Relaxed structures: amorphous Fe76Co13Ta11

A learned potential made each cell by melting and quenching, and DFT then relaxed it at 0 K.

A cell of the glass, with its volume free (13 Co, 76 Fe and 11 Ta atoms), relaxed in r2SCAN:
100
Lattice="10.7779 0 0 0 10.7779 0 0 0 10.7779" pbc="T T T"
Fe 2.318 0.553 0.071
Fe 3.33 8.863 0.061
Fe 0.034 2.461 0.434
Fe 4.32 2.283 0.49
Fe 6.583 5.514 0.504
Co 7.315 7.987 0.519
Fe 10.671 0.127 0.826
Fe 9.164 4.258 0.982
Co 6.63 3.271 1.137
Fe 3.973 4.633 1.1
Fe 5.578 9.391 1.194
Co 1.163 4.581 1.276
Fe 2.578 6.67 1.267
Fe 1.198 8.75 1.289
Fe 8.202 10.333 1.269
Fe 6.249 0.966 1.383
Fe 10.531 6.424 1.423
Fe 2.356 2.33 1.746
Fe 5.266 7.091 1.913
Fe 3.843 0.226 1.957
Fe 8.082 6.347 2.149
Fe 8.69 1.968 2.214
Ta 9.709 8.685 2.45
Fe 1.571 10.73 2.656
Co 5.815 4.924 2.783
Fe 3.187 8.533 2.751
Fe 0.336 2.379 2.911
Fe 7.064 8.523 3.038
Fe 10.05 0.198 3.229
Ta 4.527 2.919 3.219
Fe 7.981 4.196 3.194
Fe 3.62 5.953 3.33
Fe 2.169 4.047 3.448
Fe 1.211 6.615 3.418
Fe 6.659 1.859 3.588
Fe 5.405 10.385 3.64
Fe 10.441 4.689 3.655
Fe 7.819 10.701 3.768
Co 2.613 1.547 4.104
Fe 9.288 6.966 4.151
Fe 0.918 8.802 4.206
Co 4.77 8.058 4.4
Ta 6.672 6.413 4.553
Ta 9.186 2.362 4.741
Fe 3.04 10.029 4.673
Fe 0.683 0.351 5.046
Fe 6.522 3.563 5.183
Fe 0.969 2.774 5.321
Fe 4.571 5.106 5.257
Fe 8.687 5.089 5.452
Fe 2.917 7.204 5.544
Ta 9.504 9.416 5.486
Ta 4.867 1.132 5.637
Fe 1.856 5.051 5.57
Co 0.052 6.754 5.826
Ta 6.503 9.285 5.805
Fe 3.392 3.144 5.873
Fe 7.449 1.095 6.066
Fe 1.608 8.848 6.554
Co 4.103 9.381 6.644
Fe 2.238 0.955 6.675
Fe 10.484 4.252 6.673
Fe 7.996 7.389 6.688
Fe 5.198 7.18 6.836
Fe 10.106 1.595 6.997
Fe 6.654 5.195 6.992
Co 8.255 3.377 7.056
Fe 5.916 2.917 7.494
Fe 0.283 10.384 7.538
Fe 8.213 10.011 7.59
Fe 1.614 3.415 7.746
Ta 3.873 5.163 7.67
Fe 1.289 6.023 7.749
Fe 5.794 0.31 7.881
Fe 9.078 5.653 7.993
Ta 10.322 7.987 8.14
Fe 7.914 1.554 8.402
Fe 2.897 7.726 8.403
Fe 3.034 10.254 8.549
Ta 3.741 2.019 8.577
Ta 5.411 8.742 8.937
Fe 1.047 1.308 8.967
Fe 9.907 2.927 9.024
Fe 6.608 6.358 8.991
Co 8.052 8.179 9.003
Fe 9.575 0.046 9.432
Fe 7.687 4.048 9.434
Co 1.079 9.541 9.667
Co 6.123 2.004 9.799
Fe 5.141 4.222 9.767
Fe 0.064 4.92 9.806
Co 2.547 5.39 9.792
Fe 7.158 10.43 9.95
Fe 1.038 7.143 10.164
Fe 4.703 0.103 10.265
Fe 2.209 3.197 10.259
Fe 8.885 6.308 10.349
Fe 4.493 6.678 10.278
Fe 8.363 1.853 10.743
Fe 9.748 8.649 10.683

A cell of the glass, with its volume free (13 Co, 76 Fe and 11 Ta atoms), relaxed in r2SCAN:
100
Lattice="10.7776 0 0 0 10.7776 0 0 0 10.7776" pbc="T T T"
Fe 7.775 4.283 0.224
Fe 9.058 8.586 0.241
Ta 5.511 6.191 0.586
Fe 8.973 1.981 0.742
Fe 2.334 3.223 0.682
Fe 1.754 5.738 0.659
Fe 2.17 10.425 0.797
Fe 10.286 10.663 0.959
Fe 10.419 4.082 1.097
Fe 7.768 10.502 1.088
Co 6.675 2.055 1.202
Fe 0.844 8.395 1.271
Fe 3.823 4.811 1.588
Fe 4.324 8.33 1.562
Ta 5.152 10.656 1.699
Fe 6.784 8.301 1.95
Ta 8.268 6.014 2.103
Fe 4.462 2.523 2.446
Co 6.159 4.17 2.366
Fe 0.105 6.371 2.395
Fe 2.394 1.419 2.555
Fe 0.009 2.245 2.597
Fe 8.372 3.323 2.589
Co 1.6 4.31 2.649
Ta 9.338 8.829 2.667
Ta 2.72 6.847 2.888
Co 2.752 9.526 2.97
Co 8.883 0.842 3.127
Fe 0.498 10.652 3.079
Fe 5.542 6.237 3.239
Co 10.177 4.372 3.699
Fe 6.432 1.686 3.795
Fe 7.119 10.072 3.755
Co 3.599 4.349 3.859
Fe 0.805 8.322 3.931
Fe 4.4 0.277 3.965
Fe 7.626 7.653 4.141
Ta 5.011 8.602 4.168
Fe 7.746 5.201 4.447
Fe 9.831 6.715 4.499
Fe 1.745 2.927 4.578
Fe 2.128 0.209 4.783
Fe 8.159 2.944 4.92
Fe 1.303 5.581 4.989
Fe 9.74 9.699 4.983
Fe 5.561 4.171 5.066
Fe 3.839 6.272 5.185
Fe 4.162 2.103 5.28
Ta 10.54 1.543 5.403
Fe 2.594 8.388 5.42
Fe 8.099 0.636 5.538
Fe 6.221 6.593 5.682
Fe 5.746 10.75 5.913
Fe 9.657 4.444 5.988
Fe 3.131 4.138 6.331
Ta 7.531 8.93 6.413
Fe 6.397 2.228 6.48
Fe 8.545 6.575 6.473
Co 3.581 10.402 6.559
Ta 0.306 7.975 6.66
Fe 4.633 8.073 6.724
Fe 2.363 1.736 6.803
Fe 1.122 10.314 6.832
Fe 7.123 4.504 6.911
Fe 0.849 3.578 7.079
Fe 2.455 6.405 7.226
Fe 8.875 2.403 7.346
Fe 4.807 5.675 7.353
Fe 9.552 10.427 7.374
Fe 10.704 5.68 7.748
Co 7.256 0.524 7.846
Fe 4.83 3.395 7.919
Fe 6.732 7.145 8.132
Fe 2.671 8.785 8.114
Fe 4.723 1.043 8.166
Fe 0.287 1.479 8.2
Fe 5.55 9.529 8.284
Fe 9.317 7.663 8.465
Fe 8.516 5.166 8.64
Fe 2.384 0.382 8.946
Co 2.742 2.739 8.978
Fe 7.137 2.722 9.147
Co 4.417 7.367 9.139
Fe 7.887 9.415 9.143
Fe 6.141 5.063 9.221
Fe 1.269 6.99 9.172
Fe 9.727 3.273 9.519
Fe 1.104 4.315 9.501
Ta 0.353 9.514 9.454
Fe 9.093 0.747 9.558
Fe 3.496 5.102 9.598
Fe 6.274 0.506 10.056
Fe 4.001 9.838 10.064
Fe 7.622 6.883 10.342
Ta 10.095 6.187 10.509
Co 6.133 8.769 10.544
Fe 0.667 1.701 10.608
Co 5.11 3.454 10.709
Fe 2.772 7.813 10.728
Fe 3.877 1.461 10.757

A cell of the glass, with its volume free (13 Co, 76 Fe and 11 Ta atoms), relaxed in r2SCAN:
100
Lattice="10.7791 0 0 0 10.7791 0 0 0 10.7791" pbc="T T T"
Fe 5.942 1.272 0.014
Fe 7.57 10.308 0.203
Fe 7.765 3.863 0.313
Fe 10.286 5.192 0.414
Fe 9.309 8.853 0.607
Fe 5.476 9.293 0.662
Fe 9.987 2.675 0.763
Fe 2.651 8.625 1.032
Fe 1.21 1.548 1.125
Fe 0.285 7.438 1.079
Fe 8.42 6.477 1.282
Fe 2.043 5.884 1.363
Ta 3.587 0.363 1.5
Fe 2.881 3.273 1.649
Fe 4.345 5.106 1.698
Fe 0.793 9.926 1.747
Fe 9.356 0.193 1.939
Fe 5.195 2.445 1.899
Fe 5.987 6.913 1.91
Fe 7.787 2.077 2.022
Fe 6.338 0.222 2.325
Fe 0.708 3.849 2.409
Fe 9.039 4.271 2.406
Fe 7.447 8.821 2.399
Fe 6.593 4.41 2.508
Co 10.51 6.056 2.872
Fe 3.663 7.292 2.886
Co 4.858 9.23 2.852
Fe 9.681 8.387 3.016
Co 10.091 2.075 3.167
Fe 1.242 7.803 3.303
Co 2.546 9.64 3.55
Ta 1.784 1.404 3.744
Fe 4.013 3.347 3.76
Fe 8.017 6.284 3.75
Ta 2.316 5.403 3.882
Fe 4.22 0.522 4.018
Fe 5.108 5.555 4.028
Fe 6.136 1.911 4.081
Fe 8.394 0.31 4.16
Fe 6.029 7.687 4.236
Fe 0.117 10.165 4.217
Fe 8.071 3.17 4.367
Fe 6.254 10.174 4.743
Ta 10.15 4.564 4.855
Fe 8.224 8.582 5
Co 4.169 8.974 5.191
Fe 1.539 3.321 5.278
Co 6.019 3.943 5.342
Fe 10.322 7.28 5.307
Fe 9.807 1.826 5.449
Fe 1.972 7.965 5.658
Fe 3.563 4.524 5.928
Fe 2.484 10.403 5.877
Ta 3.971 2.011 6.026
Fe 4.323 6.709 6.044
Fe 7.115 6.068 6.121
Fe 1.382 5.614 6.429
Fe 10.03 9.733 6.42
Fe 6.78 1.748 6.488
Fe 6.079 8.386 6.523
Fe 1.093 1.375 6.617
Fe 8.241 3.751 6.795
Co 7.649 10.166 6.801
Fe 5.037 10.573 7.058
Fe 10.74 3.465 7.167
Fe 9.706 5.774 7.186
Fe 8.293 7.802 7.538
Ta 5.349 4.354 7.749
Fe 0.424 7.793 7.69
Ta 9.28 1.304 7.84
Ta 2.463 3.477 8.01
Co 3.106 6.227 8.005
Ta 3.138 8.762 8.04
Co 2.86 0.746 8.116
Co 0.726 10.33 8.158
Fe 5.653 6.823 8.297
Fe 4.934 1.873 8.476
Fe 6.89 0.465 8.716
Co 0.665 5.155 8.761
Fe 6.134 9.057 8.825
Fe 7.14 2.892 8.881
Ta 7.833 5.514 8.919
Fe 9.024 9.549 8.938
Fe 9.583 3.671 9.232
Fe 0.725 1.908 9.25
Fe 9.76 7.07 9.622
Fe 4.392 10.45 9.671
Fe 1.724 6.813 9.922
Fe 0.605 8.851 9.974
Co 3.362 4.929 10.067
Fe 2.042 10.647 10.231
Co 8.486 1.542 10.254
Fe 3.196 2.025 10.252
Fe 5.085 3.474 10.435
Fe 7.243 7.771 10.431
Fe 10.348 0.191 10.469
Ta 4.29 7.305 10.482
Fe 6.073 5.546 10.642
Fe 1.345 3.826 10.652
